Relaxed structures from a DFT study of these cases:
- the reaction O-H* + HfCp(NMe2)3 → O-Hf(C5H5)(NMe2)2* + HNMe2 (HfCp(NMe2)3 = (cyclopentadienyl)tris(dimethylamido)hafnium) at a full inhibitor layer of aniline (bound by aniline + OH* → C6H6N* + H2O; 4.2 per nm²), less one molecule per cell, on amorphous HfO2 with 6.7 OH per nm²
- (cyclopentadienyl)tris(dimethylamido)hafnium adsorbed on a full inhibitor layer of aniline (bound by aniline + OH* → C6H6N* + H2O; 4.2 per nm²), less one molecule per cell, on amorphous HfO2 with 6.7 OH per nm²
- the reaction [C6H5N]H* + HfCp(NMe2)3 → [C6H5N]Hf(C5H5)(NMe2)2* + HNMe2 (HfCp(NMe2)3 = (cyclopentadienyl)tris(dimethylamido)hafnium) at a full inhibitor layer of aniline (bound by aniline + OH* → C6H6N* + H2O; 4.2 per nm²), less one molecule per cell, on amorphous HfO2 with 6.7 OH per nm²
- the reaction [C6H6N]* + HfCp(NMe2)3 → NMe2* + [C6H6N]Hf(C5H5)(NMe2)2 (HfCp(NMe2)3 = (cyclopentadienyl)tris(dimethylamido)hafnium) at a full inhibitor layer of aniline (bound by aniline + OH* → C6H6N* + H2O; 4.2 per nm²) on amorphous HfO2 with 6.7 OH per nm²
- the reaction O-H* + HfCp(NMe2)3 → O-Hf(C5H5)(NMe2)2* + HNMe2 (HfCp(NMe2)3 = (cyclopentadienyl)tris(dimethylamido)hafnium) at a full inhibitor layer of aniline (bound by aniline + OH* → C6H6N* + H2O; 4.2 per nm²) on amorphous HfO2 with 6.7 OH per nm²
- (cyclopentadienyl)tris(dimethylamido)hafnium adsorbed on a full inhibitor layer of aniline (bound by aniline + OH* → C6H6N* + H2O; 4.2 per nm²) on amorphous HfO2 with 6.7 OH per nm²

They can include metastable forms and reference structures, such as a clean host or a free molecule. Learned potentials proposed many of the starting structures, and made any amorphous part.

A slab (C35H57Hf29N7O59), relaxed in r2SCAN+rVV10 with the first 49 atoms held:
187
Lattice="11.0452 0 0 -0.3012 10.8186 0 0 0 35" pbc="T T F"
H 3.936 6.808 6
O 4.147 7.473 6.655
H 0.503 1.544 7.021
H 2.618 3.776 7.005
O 1.034 0.885 7.479
O 1.971 3.436 7.627
H 6.892 8.544 7.691
O 1.544 9.102 7.869
O 9.528 8.735 8.066
Hf 3.057 7.979 8.209
H 4.377 10.627 8.22
O 2.018 6.307 8.3
O 4.565 9.685 8.311
O 6.901 8.257 8.61
Hf -0.088 9.996 8.559
O 10.165 4.413 8.75
Hf 2.333 1.742 8.914
O 4.261 1.958 8.916
Hf 1.026 4.792 8.981
H 6.879 6.044 8.958
O 9.872 0.572 9.287
O 6.962 5.309 9.578
O 7.571 2.533 9.751
Hf 8.725 8.243 9.782
O 1.72 0.124 9.932
Hf 5.617 9.168 10.042
O 1.548 3.061 10.13
Hf 8.717 4.309 10.109
O 3.958 7.954 10.117
Hf 5.618 2.347 10.356
O 9.403 6.454 10.389
O 10.53 9.066 10.431
O 5.564 0.263 10.567
Hf 8.797 1.012 10.78
O 7.66 9.826 10.836
O 0.983 5.385 10.872
O 5.046 4.194 10.951
O 6.887 7.56 10.973
O 9.74 2.813 11.216
Hf 6.206 5.764 11.69
O 1.466 8.172 11.661
Hf 0.733 10.249 11.7
Hf -0.152 6.857 11.828
Hf 0.517 3.438 11.92
O 7.726 4.499 11.956
O 4.279 2.079 12.061
O 6.846 1.814 12.203
Hf 3.387 7.977 12.179
O 5.192 9.052 12.168
O 9.974 0.179 12.249
O 1.011 1.502 12.376
O 4.136 6.127 12.368
O 10.297 5.038 12.604
O 2.785 10.176 12.57
Hf 5.169 0.312 12.656
Hf 4.027 3.949 12.763
O 9.394 8.1 12.772
Hf 7.363 8.703 12.764
O 2.057 4.102 13.214
O 5.782 4.385 13.548
O 6.714 6.905 13.457
O 6.65 10.463 13.544
Hf 7.424 3.171 13.596
O 0.423 9.894 13.737
O 0.39 6.889 13.926
Hf 10.712 1.041 13.984
O -0.079 3.118 14.214
O 8.793 1.726 14.28
O 3.007 8.118 14.285
O 4.371 0.257 14.536
Hf 10.316 5.148 14.577
O 3.842 3.057 14.733
Hf 10.087 8.592 14.734
Hf 2.245 10.116 14.743
O 8.344 4.678 14.772
O 7.948 8.761 14.819
O 6.407 1.987 14.978
O 1.532 1.176 15.101
Hf 1.851 3.2 15.099
Hf 7.854 0.161 15.203
H 5.524 4.941 15.249
Hf 7.418 6.554 15.339
O 9.585 10.539 15.38
Hf 1.899 6.954 15.501
O 9.479 6.786 15.57
O 0.984 4.996 15.719
O 0.944 8.631 15.932
Hf 4.738 1.678 15.98
O 5.801 5.408 16.065
H 7.356 3.733 16.482
O 6.439 0.173 16.695
O 3.163 6.257 16.818
H 4.015 10.056 16.837
N 3.195 10.666 16.796
O 2.867 3.021 16.995
H 9.741 3.717 17.1
N 7.018 7.548 17.126
C 7.663 3.301 17.415
H 9.662 8.018 17.383
H 1.037 0.673 17.479
H 6.086 7.322 17.465
H 6.28 10.522 17.537
H 2.414 2.643 17.765
C 8.999 3.293 17.773
N 5.336 2.786 17.854
Hf 4.195 4.873 17.857
C 7.635 8.391 18.011
C 9.025 8.577 18.054
C 2.659 10.745 18.094
C 1.672 0.423 18.323
C 6.691 2.771 18.264
H 6.628 5.471 18.447
H 0.96 7.66 18.398
H 4.782 2.374 18.611
N 5.76 5.73 18.911
C 9.396 2.775 18.997
H 10.194 6.062 18.951
H 5.814 8.862 19.01
C 6.876 9.064 18.991
H 4.431 9.996 19.041
H 2.563 7.366 19.076
C 9.608 9.313 19.072
H 10.684 9.378 19.1
H 1.383 5.404 19.193
C 3.425 10.357 19.204
H 10.437 2.798 19.28
C 1.503 7.399 19.316
C 7.092 2.238 19.488
O 3.187 4.68 19.463
C 1.18 0.501 19.621
H 0.168 0.851 19.767
C 8.431 2.255 19.852
C 10.654 6.048 19.948
N 1.072 6.106 19.86
H 1.325 8.184 20.05
C 7.466 9.791 20.009
C 6.066 6.328 20.116
C 8.849 9.913 20.066
H 6.353 1.817 20.162
H 8.03 5.468 20.225
H 4.187 7.359 20.321
H 10.356 5.148 20.482
H 10.272 6.917 20.484
C 2.915 10.414 20.489
C 1.931 0.077 20.708
H 0.871 2.777 20.714
C 7.329 6.143 20.707
H 8.715 1.849 20.814
H 5.548 3.957 20.756
C 5.156 7.171 20.77
H 6.842 10.232 20.778
H 3.66 2.051 20.94
H 9.326 10.445 20.881
H 3.527 10.087 21.322
H 10.334 3.003 21.49
Hf 2.642 4.95 21.539
C 4.904 3.78 21.6
H 1.525 0.125 21.71
C 3.906 2.783 21.695
C 0.373 2.99 21.665
C 7.678 6.805 21.872
H 0.597 7.107 21.927
C 5.521 7.844 21.926
N 0.831 4.232 22.212
H 0.577 2.13 22.33
H 8.662 6.647 22.301
H 1.571 8.524 22.376
H 4.809 8.512 22.392
C 6.779 7.673 22.49
C 1.314 7.488 22.646
N 2.494 6.642 22.742
C 4.857 4.557 22.768
C 3.271 2.921 22.95
H 5.499 5.397 22.979
H 2.463 2.313 23.327
H 7.058 8.207 23.39
C 0.281 4.427 23.531
H 10.225 4.453 23.502
C 3.838 4.03 23.604
H 0.795 7.54 23.617
C 3.202 7.06 23.937
H 0.634 5.358 23.97
H 4.197 6.633 24.006
H 3.313 8.155 23.968
H 0.558 3.605 24.217
H 3.54 4.41 24.569
H 2.642 6.785 24.846

A slab (C33H50Hf29N6O59), relaxed in r2SCAN+rVV10 with the first 49 atoms held:
177
Lattice="11.0452 0 0 -0.3012 10.8186 0 0 0 35" pbc="T T F"
H 3.936 6.808 6
O 4.147 7.473 6.655
H 0.503 1.544 7.021
H 2.618 3.776 7.005
O 1.034 0.885 7.479
O 1.971 3.436 7.627
H 6.892 8.544 7.691
O 1.544 9.102 7.869
O 9.528 8.735 8.066
Hf 3.057 7.979 8.209
H 4.377 10.627 8.22
O 2.018 6.307 8.3
O 4.565 9.685 8.311
O 6.901 8.257 8.61
Hf -0.088 9.996 8.559
O 10.165 4.413 8.75
Hf 2.333 1.742 8.914
O 4.261 1.958 8.916
Hf 1.026 4.792 8.981
H 6.879 6.044 8.958
O 9.872 0.572 9.287
O 6.962 5.309 9.578
O 7.571 2.533 9.751
Hf 8.725 8.243 9.782
O 1.72 0.124 9.932
Hf 5.617 9.168 10.042
O 1.548 3.061 10.13
Hf 8.717 4.309 10.109
O 3.958 7.954 10.117
Hf 5.618 2.347 10.356
O 9.403 6.454 10.389
O 10.53 9.066 10.431
O 5.564 0.263 10.567
Hf 8.797 1.012 10.78
O 7.66 9.826 10.836
O 0.983 5.385 10.872
O 5.046 4.194 10.951
O 6.887 7.56 10.973
O 9.74 2.813 11.216
Hf 6.206 5.764 11.69
O 1.466 8.172 11.661
Hf 0.733 10.249 11.7
Hf -0.152 6.857 11.828
Hf 0.517 3.438 11.92
O 7.726 4.499 11.956
O 4.279 2.079 12.061
O 6.846 1.814 12.203
Hf 3.387 7.977 12.179
O 5.192 9.052 12.168
O 9.973 0.182 12.249
O 1.008 1.505 12.378
O 4.139 6.124 12.368
Hf 5.179 0.311 12.65
O 10.296 5.037 12.605
O 2.784 10.178 12.56
Hf 4.027 3.947 12.761
O 9.394 8.1 12.77
Hf 7.362 8.695 12.766
O 2.058 4.098 13.215
O 6.718 6.897 13.466
O 6.66 10.46 13.54
Hf 7.426 3.17 13.605
O 5.78 4.374 13.555
O 0.418 9.899 13.733
O 0.39 6.891 13.917
Hf 10.712 1.043 13.985
O -0.081 3.122 14.22
O 8.796 1.728 14.274
O 3.001 8.122 14.272
O 4.381 0.255 14.519
Hf 10.321 5.15 14.578
O 3.843 3.057 14.74
Hf 10.095 8.595 14.732
Hf 2.249 10.118 14.726
O 8.346 4.688 14.786
O 7.947 8.751 14.823
O 6.418 1.97 15.001
O 1.534 1.18 15.091
Hf 1.847 3.202 15.101
Hf 7.853 0.161 15.204
H 5.554 4.947 15.208
Hf 7.449 6.576 15.359
O 9.579 10.535 15.39
Hf 1.894 6.966 15.498
O 9.497 6.798 15.58
O 0.994 5.007 15.713
O 0.935 8.637 15.919
Hf 4.723 1.668 15.972
O 5.807 5.399 16.044
H 7.447 3.745 16.599
O 6.447 0.083 16.695
N 3.189 10.648 16.746
O 3.211 6.31 16.776
H 4.025 10.059 16.773
O 2.866 3.045 16.99
H 9.819 3.44 17.194
N 7.098 7.502 17.192
H 0.944 0.397 17.406
H 6.106 7.454 17.415
C 7.712 3.169 17.469
H 6.304 10.48 17.552
Hf 4.264 4.896 17.729
H 9.733 7.402 17.723
H 2.392 2.794 17.798
N 5.348 2.755 17.827
C 9.043 2.982 17.806
C 2.613 10.615 18.033
C 1.573 0.127 18.246
C 6.694 2.617 18.249
C 7.757 8.08 18.257
H 6.67 5.514 18.382
C 9.145 7.949 18.448
H 4.751 2.395 18.577
C 9.396 2.257 18.938
N 5.791 5.652 18.876
H 4.446 10.015 18.974
C 3.397 10.24 19.13
H 10.434 2.178 19.236
H 5.948 8.781 19.17
O 3.206 4.698 19.34
C 7.03 8.75 19.26
C 7.047 1.891 19.388
H 0.739 5.378 19.365
C 1.032 0.018 19.521
H 10.206 4.619 19.544
C 9.745 8.417 19.605
H 11.024 0.214 19.664
C 8.385 1.719 19.726
H 10.811 8.272 19.732
H 6.273 1.451 20.01
C 0.039 4.966 20.102
H 8.026 5.076 20.177
C 6.057 5.945 20.198
C 7.639 9.206 20.418
C 2.851 10.142 20.397
H 4.206 6.974 20.524
H 1.928 7.13 20.512
H 8.637 1.154 20.615
H 4.042 1.705 20.613
C 9.006 9.043 20.604
C 1.503 10.415 20.594
C 7.29 5.6 20.78
H 10.745 5.788 20.752
N 0.648 3.87 20.857
C 5.122 6.628 20.988
Hf 2.615 4.41 21.216
H 7.031 9.662 21.193
H 3.486 9.861 21.229
C 3.874 2.295 21.501
H 9.763 3.256 21.455
H 9.483 9.377 21.518
H 5.646 3.651 21.606
C 1.858 7.273 21.596
H 1.056 10.292 21.573
H 0.845 7.651 21.809
C 10.759 3.439 21.879
H 2.561 8.075 21.86
C 4.714 3.303 22.028
C 7.569 5.927 22.096
H 1.914 1.515 22.19
C 2.74 2.185 22.343
N 2.163 6.07 22.336
C 5.411 6.949 22.307
H 0.046 2.517 22.36
H 8.532 5.657 22.515
H 10.632 4.201 22.669
C 6.629 6.6 22.876
H 4.674 7.489 22.892
C 4.094 3.817 23.191
C 2.881 3.119 23.389
C 2.075 6.356 23.749
H 4.485 4.62 23.797
H 6.852 6.86 23.904
H 1.062 6.687 24.025
H 2.759 7.17 24.04
H 2.166 3.284 24.182
H 2.317 5.486 24.354

A slab (C24H34Hf28N4O59), relaxed in r2SCAN+rVV10 with the first 49 atoms held:
149
Lattice="11.0452 0 0 -0.3012 10.8186 0 0 0 30" pbc="T T F"
H 3.936 6.808 6
O 4.147 7.473 6.655
H 0.503 1.544 7.021
H 2.618 3.776 7.005
O 1.034 0.885 7.479
O 1.971 3.436 7.627
H 6.892 8.544 7.691
O 1.544 9.102 7.87
O 9.528 8.735 8.066
Hf 3.057 7.979 8.209
H 4.377 10.627 8.22
O 2.018 6.307 8.3
O 4.565 9.685 8.312
O 6.901 8.257 8.61
Hf -0.088 9.996 8.559
O 10.165 4.413 8.75
Hf 2.333 1.742 8.914
O 4.261 1.958 8.916
Hf 1.026 4.792 8.981
H 6.879 6.044 8.958
O 9.872 0.572 9.287
O 6.962 5.309 9.578
O 7.571 2.533 9.751
Hf 8.725 8.243 9.782
O 1.72 0.124 9.932
Hf 5.617 9.168 10.042
O 1.548 3.061 10.13
Hf 8.717 4.309 10.109
O 3.958 7.954 10.117
Hf 5.618 2.347 10.356
O 9.403 6.454 10.389
O 10.53 9.066 10.431
O 5.564 0.263 10.567
Hf 8.797 1.012 10.78
O 7.66 9.826 10.836
O 0.983 5.385 10.872
O 5.046 4.194 10.951
O 6.887 7.56 10.973
O 9.74 2.813 11.216
Hf 6.206 5.764 11.69
O 1.466 8.172 11.661
Hf 0.733 10.249 11.7
Hf -0.152 6.857 11.828
Hf 0.517 3.438 11.92
O 7.726 4.499 11.956
O 4.279 2.079 12.061
O 6.846 1.814 12.203
Hf 3.387 7.977 12.179
O 5.192 9.052 12.168
O 9.973 0.18 12.26
O 1.005 1.496 12.36
O 4.177 6.133 12.354
O 10.294 5.04 12.62
O 2.787 10.191 12.563
Hf 5.15 0.304 12.653
Hf 7.385 8.697 12.746
Hf 4.044 3.95 12.805
O 9.413 8.108 12.798
O 2.067 4.045 13.14
O 6.77 6.895 13.471
O 6.698 10.46 13.495
Hf 7.464 3.165 13.591
O 5.803 4.37 13.607
O 0.44 9.913 13.734
O 0.396 6.859 13.924
Hf 10.77 1.069 13.99
O -0.041 3.148 14.214
O 3.001 8.108 14.242
O 8.842 1.753 14.269
O 4.442 0.095 14.567
Hf 10.254 5.134 14.613
O 3.883 2.803 14.676
O 8.292 4.724 14.817
Hf 10.15 8.621 14.751
Hf 2.238 10.105 14.771
O 7.945 8.759 14.863
O 6.479 1.904 14.966
H 5.684 5.057 14.953
O 1.577 1.215 15.091
Hf 1.895 3.339 15.07
Hf 7.872 0.168 15.153
O 3.196 5.172 15.207
Hf 7.49 6.689 15.369
Hf 1.917 6.834 15.363
O 9.604 10.548 15.385
O 9.509 6.839 15.619
Hf 4.797 1.577 15.937
O 0.799 4.997 15.854
O 5.799 5.518 15.865
O 0.963 8.615 15.871
O 6.414 0.044 16.638
N 3.136 10.692 16.853
O 2.928 3.129 17.005
Hf 4.18 4.916 16.958
H 3.922 10.055 17
O 3.156 6.817 17.077
N 6.823 7.556 17.213
H 0.917 0.575 17.391
H 7.728 1.5 17.362
H 5.839 7.4 17.413
H 6.192 10.278 17.41
N 5.556 3.114 17.531
H 9.402 8.215 17.488
H 10.088 2.157 17.572
C 7.981 2.519 17.617
H 2.487 2.83 17.813
C 9.311 2.885 17.786
C 6.939 3.42 17.842
H 2.929 7.222 17.928
C 2.914 0.24 18.104
C 7.351 8.422 18.128
C 8.726 8.745 18.148
C 1.58 0.651 18.247
C 9.638 4.162 18.226
H 10.672 4.467 18.337
H 5.115 2.759 18.385
C 7.282 4.672 18.362
C 8.61 5.043 18.543
H 6.5 5.373 18.63
H 8.838 6.033 18.923
C 9.235 9.666 19.048
H 10.299 9.868 19.03
H 4.783 -0.001 19.147
N 3.961 5.195 19.058
C 6.544 9.047 19.108
C 3.747 0.308 19.237
H 5.496 8.766 19.163
C 1.119 1.142 19.465
H 0.086 1.461 19.549
H 4.26 4.367 19.567
H 3.741 7.785 19.643
C 2.905 5.808 19.754
C 2.867 7.203 19.92
C 7.065 9.971 20.004
C 8.414 10.308 19.973
H 1.83 3.988 20.15
C 1.817 5.071 20.245
C 3.273 0.783 20.453
C 1.753 7.839 20.463
H 1.748 8.921 20.548
C 1.956 1.214 20.575
H 9.121 0.211 20.671
H 6.409 10.424 20.741
C 0.721 5.705 20.812
C 0.667 7.094 20.902
H -0.115 5.109 21.162
H 3.94 0.82 21.307
H -0.205 7.585 21.317
H 1.586 1.593 21.52

A slab (C35H57Hf29N7O59), relaxed in r2SCAN+rVV10 with the first 49 atoms held:
187
Lattice="11.0452 0 0 -0.3012 10.8186 0 0 0 35" pbc="T T F"
H 3.936 6.808 6
O 4.147 7.473 6.655
H 0.503 1.544 7.021
H 2.618 3.776 7.005
O 1.034 0.885 7.479
O 1.971 3.436 7.627
H 6.892 8.544 7.691
O 1.544 9.102 7.869
O 9.528 8.735 8.066
Hf 3.057 7.979 8.209
H 4.377 10.627 8.22
O 2.018 6.307 8.3
O 4.565 9.685 8.311
O 6.901 8.257 8.61
Hf -0.088 9.996 8.559
O 10.165 4.413 8.75
Hf 2.333 1.742 8.914
O 4.261 1.958 8.916
Hf 1.026 4.792 8.981
H 6.879 6.044 8.958
O 9.872 0.572 9.287
O 6.962 5.309 9.578
O 7.571 2.533 9.751
Hf 8.725 8.243 9.782
O 1.72 0.124 9.932
Hf 5.617 9.168 10.042
O 1.548 3.061 10.13
Hf 8.717 4.309 10.109
O 3.958 7.954 10.117
Hf 5.618 2.347 10.356
O 9.403 6.454 10.389
O 10.53 9.066 10.431
O 5.564 0.263 10.567
Hf 8.797 1.012 10.78
O 7.66 9.826 10.836
O 0.983 5.385 10.872
O 5.046 4.194 10.951
O 6.887 7.56 10.973
O 9.74 2.813 11.216
Hf 6.206 5.764 11.69
O 1.466 8.172 11.661
Hf 0.733 10.249 11.7
Hf -0.152 6.857 11.828
Hf 0.517 3.438 11.92
O 7.726 4.499 11.956
O 4.279 2.079 12.061
O 6.846 1.814 12.203
Hf 3.387 7.977 12.179
O 5.192 9.052 12.168
O 9.972 0.189 12.264
O 1.01 1.498 12.368
O 4.17 6.134 12.35
Hf 5.166 0.311 12.65
O 10.291 5.04 12.607
O 2.776 10.171 12.564
Hf 7.388 8.707 12.747
Hf 4.039 3.947 12.792
O 9.416 8.1 12.802
O 2.063 4.097 13.166
O 6.741 6.91 13.463
O 6.703 10.473 13.497
Hf 7.431 3.182 13.598
O 5.778 4.388 13.612
O 0.426 9.904 13.735
O 0.412 6.842 13.942
Hf 10.765 1.076 14.002
O -0.031 3.153 14.207
O 8.836 1.784 14.283
O 3.005 8.077 14.266
O 4.406 0.112 14.542
O 3.856 2.785 14.614
Hf 10.251 5.133 14.596
Hf 2.225 10.075 14.744
O 8.27 4.76 14.755
Hf 10.146 8.613 14.763
O 7.938 8.753 14.848
O 6.455 1.918 14.972
O 1.568 1.212 15.105
Hf 1.908 3.348 15.079
H 5.542 5.155 15.084
Hf 7.863 0.201 15.159
Hf 7.469 6.693 15.342
O 3.195 5.12 15.401
Hf 1.931 6.802 15.419
O 9.588 10.543 15.374
O 9.487 6.827 15.605
Hf 4.739 1.574 15.91
O 0.777 4.994 15.871
O 0.963 8.591 15.883
O 5.734 5.603 15.963
O 6.005 10.78 16.518
N 3.124 10.618 16.835
H 3.879 9.932 16.893
O 3.041 2.99 16.997
Hf 4.193 4.868 17.184
O 3.091 6.779 17.244
N 6.943 7.6 17.239
H 6.128 10.218 17.293
H 1.186 1.109 17.395
H 5.937 7.688 17.36
N 5.632 3.105 17.513
H 7.316 5.244 17.6
H 9.577 7.675 17.622
C 7.047 3.117 17.723
C 9.201 4.238 17.697
C 7.811 4.282 17.659
H 9.768 5.163 17.656
H 2.63 2.606 17.784
C 9.866 3.025 17.788
H 10.95 3.005 17.778
C 7.737 1.93 18.006
C 9.123 1.866 17.994
H 2.771 7.167 18.068
C 7.614 8.418 18.116
C 2.448 10.621 18.056
H 9.606 0.91 18.165
H 7.177 1.041 18.241
C 9.017 8.358 18.246
C 1.62 0.616 18.258
H 5.198 2.714 18.352
H 3.745 9.193 19.005
C 6.944 9.305 18.988
H 5.858 9.353 18.963
C 2.889 9.848 19.141
C 9.681 9.089 19.215
N 3.976 4.848 19.284
H 4.949 7.256 19.325
H 10.759 9.009 19.268
C 1.035 0.719 19.513
H 1.889 3.137 19.534
H 7.361 6.147 19.533
H 0.17 1.357 19.644
C 2.68 5.147 19.731
C 1.666 4.161 19.82
C 7.612 10.004 19.981
H 5.838 2.08 20.063
C 2.276 6.449 20.124
H 2.995 7.254 20.085
C 8.99 9.904 20.109
C 5.495 7.129 20.242
H 4.609 0.788 20.272
H 10.695 3.646 20.31
H 8.088 4.193 20.306
C 0.382 4.443 20.264
H 3.472 2.778 20.425
C 6.757 6.498 20.353
C 2.281 9.939 20.384
C 0.024 5.735 20.628
C 0.987 6.732 20.552
C 1.216 10.806 20.591
C 5.109 1.639 20.741
H 7.045 10.629 20.663
H 0.731 7.748 20.827
H 10.06 5.965 20.945
H 9.51 10.449 20.885
H 8.283 2.591 21.014
N 4.127 2.648 21.189
C 8.025 3.64 21.243
H 2.66 9.346 21.208
Hf 5.091 4.919 21.318
C 5.085 7.524 21.527
H 1.055 0.07 21.566
H 5.665 1.281 21.604
C 7.138 6.553 21.715
N 6.717 3.728 21.845
H 4.148 7.984 21.801
H 8.816 4.016 21.919
H 8.042 6.145 22.139
H 3.218 1.055 22.261
C 3.365 2.133 22.344
H 2.065 4.844 22.307
H 2.391 2.617 22.384
C 6.114 7.176 22.434
H 7.087 1.973 22.978
C 6.753 3.018 23.104
N 4.024 4.994 23.083
C 2.589 5.115 23.221
H 3.897 2.36 23.265
H 2.291 6.146 23.475
H 6.094 7.34 23.498
H 5.779 3.002 23.589
H 7.469 3.48 23.806
H 2.213 4.468 24.03
H 5.727 5.217 24.31
C 4.641 5.285 24.359
H 4.379 6.292 24.725
H 4.301 4.569 25.125

A slab (C33H50Hf29N6O59), relaxed in r2SCAN+rVV10 with the first 49 atoms held:
177
Lattice="11.0452 0 0 -0.3012 10.8186 0 0 0 35" pbc="T T F"
H 3.936 6.808 6
O 4.147 7.473 6.655
H 0.503 1.544 7.021
H 2.618 3.776 7.005
O 1.034 0.885 7.479
O 1.971 3.436 7.627
H 6.892 8.544 7.691
O 1.544 9.102 7.869
O 9.528 8.735 8.066
Hf 3.057 7.979 8.209
H 4.377 10.627 8.22
O 2.018 6.307 8.3
O 4.565 9.685 8.311
O 6.901 8.257 8.61
Hf -0.088 9.996 8.559
O 10.165 4.413 8.75
Hf 2.333 1.742 8.914
O 4.261 1.958 8.916
Hf 1.026 4.792 8.981
H 6.879 6.044 8.958
O 9.872 0.572 9.287
O 6.962 5.309 9.578
O 7.571 2.533 9.751
Hf 8.725 8.243 9.782
O 1.72 0.124 9.932
Hf 5.617 9.168 10.042
O 1.548 3.061 10.13
Hf 8.717 4.309 10.109
O 3.958 7.954 10.117
Hf 5.618 2.347 10.356
O 9.403 6.454 10.389
O 10.53 9.066 10.431
O 5.564 0.263 10.567
Hf 8.797 1.012 10.78
O 7.66 9.826 10.836
O 0.983 5.385 10.872
O 5.046 4.194 10.951
O 6.887 7.56 10.973
O 9.74 2.813 11.216
Hf 6.206 5.764 11.69
O 1.466 8.172 11.661
Hf 0.733 10.249 11.7
Hf -0.152 6.857 11.828
Hf 0.517 3.438 11.92
O 7.726 4.499 11.956
O 4.279 2.079 12.061
O 6.846 1.814 12.203
Hf 3.387 7.977 12.179
O 5.192 9.052 12.168
O 9.978 0.183 12.257
O 1.009 1.5 12.366
O 4.176 6.135 12.355
O 10.291 5.039 12.615
O 2.78 10.183 12.564
Hf 5.154 0.309 12.656
Hf 7.388 8.695 12.745
Hf 4.042 3.948 12.798
O 9.419 8.107 12.8
O 2.064 4.08 13.154
O 6.77 6.894 13.468
O 6.701 10.46 13.485
Hf 7.441 3.173 13.596
O 5.787 4.382 13.619
O 0.432 9.912 13.737
O 0.413 6.849 13.929
Hf 10.763 1.074 13.993
O -0.034 3.149 14.214
O 8.833 1.765 14.258
O 3.006 8.095 14.253
O 4.421 0.092 14.562
O 3.861 2.781 14.623
Hf 10.259 5.129 14.606
O 8.288 4.73 14.805
Hf 10.148 8.623 14.756
Hf 2.229 10.092 14.762
O 6.453 1.889 14.95
O 7.943 8.753 14.855
H 5.615 5.141 15.018
Hf 7.853 0.184 15.145
O 1.568 1.215 15.099
Hf 1.909 3.343 15.071
O 3.208 5.143 15.313
Hf 7.498 6.688 15.362
Hf 1.93 6.82 15.387
O 9.586 10.551 15.378
O 9.514 6.832 15.601
Hf 4.753 1.581 15.929
O 0.803 4.999 15.857
O 5.766 5.602 15.911
O 0.967 8.604 15.878
O 6.036 10.782 16.572
N 3.114 10.675 16.863
O 3.023 3.053 16.993
H 3.87 9.996 16.966
Hf 4.2 4.908 17.07
O 3.136 6.816 17.156
H 1.118 1.099 17.345
N 6.968 7.585 17.258
H 7.613 1.288 17.42
N 5.637 3.115 17.435
H 5.966 7.602 17.43
H 6.178 10.275 17.384
H 10.029 1.697 17.505
C 7.98 2.299 17.527
H 9.62 7.885 17.518
C 9.345 2.531 17.633
C 7.042 3.323 17.661
H 2.62 2.699 17.801
C 9.811 3.806 17.915
H 10.87 4.015 17.979
C 7.526 4.575 18.049
H 2.868 7.212 17.996
C 2.796 0.014 18.109
C 7.619 8.426 18.122
C 1.617 0.768 18.249
C 8.888 4.819 18.164
C 9.028 8.518 18.166
H 5.222 2.907 18.345
H 6.837 5.384 18.26
H 9.233 5.808 18.445
C 6.917 9.241 19.039
H 5.831 9.181 19.058
C 9.671 9.348 19.068
H 10.754 9.381 19.055
N 3.976 4.995 19.182
H 3.952 9.691 19.196
C 3.056 10.297 19.279
C 1.091 1.041 19.506
H 5.797 1.344 19.476
H 0.182 1.629 19.578
H 1.795 3.543 19.687
C 2.748 5.469 19.689
C 1.655 4.601 19.886
H 3.375 7.516 19.948
C 2.545 6.823 20.045
C 7.57 10.044 19.963
C 8.955 10.117 19.983
H 7.96 2.111 20.126
H 4.342 2.052 20.229
H 5.764 7.495 20.234
C 5.403 1.819 20.389
C 0.443 5.055 20.381
H 10.677 4.35 20.523
C 1.32 7.277 20.524
C 2.516 10.559 20.53
H 7.825 5.853 20.597
C 1.691 0.545 20.659
C 0.257 6.399 20.692
H 6.985 10.61 20.677
H 9.466 10.744 20.703
N 6.159 3.003 20.755
H 1.199 8.327 20.764
C 7.551 2.676 20.972
H 8.15 3.577 21.086
Hf 4.935 4.595 21.057
H 10.349 6.758 21.061
C 5.922 6.879 21.1
H 5.43 1.048 21.175
C 7.016 6.011 21.295
H 2.992 10.143 21.412
H 1.281 0.769 21.636
H 7.681 2.056 21.874
C 5.074 6.779 22.232
N 3.606 3.746 22.378
H 2.314 5.419 22.407
H 4.141 7.303 22.379
C 6.847 5.376 22.553
H 4.798 2.082 22.878
H 1.591 3.923 22.991
C 2.524 4.507 22.967
H 7.503 4.639 22.989
C 5.657 5.858 23.134
C 3.918 2.618 23.23
H 3.08 1.905 23.276
H 2.755 4.793 24.007
H 5.24 5.549 24.08
H 4.119 2.941 24.265
